Computed properties of La3RuGa2Zn3 (P-62m)

This crystal was built from Sc3RuGa2Al3 (P-62m; itself a constructed crystal) by replacing Al by Zn, then replacing Sc by La.

We optimised the atoms and lattice with plane-wave r2SCAN in our DFT code, keeping the symmetry. For comparison we relaxed it with PBEsol (our DFT code) and the machine-learned potential PET-OMat-S.

Computing times, on virtual CPUs of a shared AMD EPYC server
Method | k-points | One run
r2SCAN (our DFT code) | 6×6×8 | 75 s on 1 CPU
PBEsol (our DFT code) | 6×6×8 | 54 s on 1 CPU
r2SCAN+SOC (our DFT code) | 6×6×8 | 2.2 min on 2 CPUs
PET-OMat-S | n/a | under 1 s on 1 CPU
One run is the wall time to compute the 9-atom cell from scratch, at fixed geometry with those k-points, plus any analysis of its bands, orbitals and charges, which differs between methods.

The density of states is a broadened average over interpolated bands, and can be 20% or more from the value at the Fermi level itself.

The crystal is hexagonal (P-62m). Its primitive cell in extended XYZ format, in Å:
9
Lattice="6.9523 0 0 -3.4762 6.0209 0 0 0 4.7238" pbc="T T T"
Zn 5.425 0 2.362
Zn 0.764 1.323 2.362
Zn -2.712 4.698 2.362
La 2.712 0 0
La 2.12 3.672 0
La -1.356 2.349 0
Ga 0 4.014 2.362
Ga 3.476 2.007 2.362
Ru 0 0 0

At 0 K, PBEsol finds no imaginary vibration at the zone centre, though PET-OMat-S finds a vibration that is very soft or unstable.

Formation energy (eV/atom): r2SCAN gives −0.447, PBEsol gives −0.391, PET-OMat-S gives −0.419
Volume per atom (Å³): r2SCAN gives 21.97, PBEsol gives 20.97, PET-OMat-S gives 22.30
Bulk modulus (GPa): r2SCAN gives 56, PBEsol gives 63, PET-OMat-S gives 53
Density of states at E_F (states/eV per atom): r2SCAN gives 0.82, PBEsol gives 0.87
Shear modulus (GPa): r2SCAN gives 28, PBEsol gives 30, PET-OMat-S gives 21
Debye temperature from elasticity (K): r2SCAN gives 234, PBEsol gives 240, PET-OMat-S gives 205

It has no band gap in r2SCAN, and the states at the Fermi level are mainly La d and Ga p. LDA in the program GPAW has no result, as it didn't converge within the allowed steps.